Relaxed crystal structures

YGaO3 (P63cm), relaxed in HSE06:
{"group": "P6_3cm", "cell": {"a": 6.05, "c": 11.596}, "sites": [["Y", "2a", 0, 0, 0], ["Y", "4b", "1/3", "2/3", 0.0399], ["Ga", "6c", 0.3343, 0, 0.2737], ["O", "2a", 0, 0, 0.2952], ["O", "4b", "1/3", "2/3", 0.2563], ["O", "6c", 0.3081, 0, 0.1115], ["O", "6c", 0.3582, 0, 0.4351]]}

SrGa2O4 (P21/c), relaxed in HSE06:
{"group": "P2_1/c", "cell": {"a": 8.406, "b": 9.019, "c": 10.718, "beta": 94.13}, "sites": [["Sr", "4e", 0.0016, 0.2137, 0.3696], ["Sr", "4e", 0.4654, 0.74, 0.1484], ["Ga", "4e", 0.1784, 0.0576, 0.1395], ["Ga", "4e", 0.2202, 0.5635, 0.3693], ["Ga", "4e", 0.2947, 0.1069, 0.6194], ["Ga", "4e", 0.3046, 0.5952, 0.8894], ["O", "4e", 0.02, 0.0101, 0.8223], ["O", "4e", 0.1541, 0.2444, 0.0742], ["O", "4e", 0.2184, 0.5655, 0.0411], ["O", "4e", 0.2287, 0.7479, 0.2926], ["O", "4e", 0.2609, 0.5829, 0.5388], ["O", "4e", 0.2834, 0.0778, 0.2975], ["O", "4e", 0.3479, 0.0616, 0.7854], ["O", "4e", 0.4902, 0.1592, 0.5665]]}

Ga4Al2O9 (P-3c1), relaxed in HSE06:
{"group": "P-3c1", "cell": {"a": 4.906, "c": 13.292}, "sites": [["Ga", "4d", "1/3", "2/3", 0.023], ["Ga", "4d", "1/3", "2/3", 0.3122], ["Al", "4c", 0, 0, 0.1483], ["O", "6f", 0.2948, 0, 0.25], ["O", "12g", 0.0288, 0.3519, 0.9153]]}

Ga4Al2O9 (C2/m), relaxed in HSE06:
{"group": "C2/m", "cell": {"a": 12.098, "b": 8.959, "c": 5.75, "beta": 104.19}, "sites": [["Ga", "4i", 0.0893, 0, 0.7975], ["Ga", "8j", 0.0915, 0.3304, 0.7947], ["Ga", "4i", 0.3414, 0, 0.688], ["Al", "8j", 0.3399, 0.3347, 0.6807], ["O", "4i", 0.1636, 0, 0.1172], ["O", "8j", 0.1637, 0.3269, 0.1134], ["O", "4i", 0.4953, 0, 0.2563], ["O", "8j", 0.5016, 0.3338, 0.2601], ["O", "4i", 0.8279, 0, 0.4401], ["O", "8j", 0.8239, 0.3286, 0.4356]]}

Ba2Ga6O11 (Pnnm), relaxed in HSE06:
{"group": "Pnnm", "cell": {"a": 5.103, "b": 23.028, "c": 8.804}, "sites": [["Ba", "4g", 0.0372, 0.1547, 0], ["Ba", "4g", 0.3918, 0.6397, 0], ["Ga", "2a", 0, 0, 0], ["Ga", "2c", 0, 0.5, 0], ["Ga", "4e", 0, 0, 0.333], ["Ga", "8h", 0.0103, 0.4272, 0.3206], ["Ga", "8h", 0.1134, 0.2869, 0.2057], ["O", "4g", 0.0614, 0.2997, 0], ["O", "4g", 0.3277, 0.055, 0], ["O", "4g", 0.3287, 0.4562, 0], ["O", "8h", 0.0069, 0.6527, 0.3201], ["O", "8h", 0.0295, 0.7834, 0.2614], ["O", "8h", 0.1455, 0.9513, 0.1631], ["O", "8h", 0.1775, 0.548, 0.1576]]}

Sr2Ga6O11 (Pnnm), relaxed in HSE06:
{"group": "Pnnm", "cell": {"a": 5.097, "b": 22.11, "c": 8.713}, "sites": [["Sr", "4g", 0.0566, 0.1547, 0], ["Sr", "4g", 0.3769, 0.6399, 0], ["Ga", "2a", 0, 0, 0], ["Ga", "2c", 0, 0.5, 0], ["Ga", "4e", 0, 0, 0.3334], ["Ga", "8h", 0.0111, 0.4251, 0.3215], ["Ga", "8h", 0.1162, 0.2849, 0.2068], ["O", "4g", 0.0386, 0.295, 0], ["O", "4g", 0.3247, 0.0548, 0], ["O", "4g", 0.3315, 0.453, 0], ["O", "8h", 0.0245, 0.6569, 0.328], ["O", "8h", 0.0256, 0.789, 0.2647], ["O", "8h", 0.1428, 0.9484, 0.1633], ["O", "8h", 0.1777, 0.55, 0.1559]]}
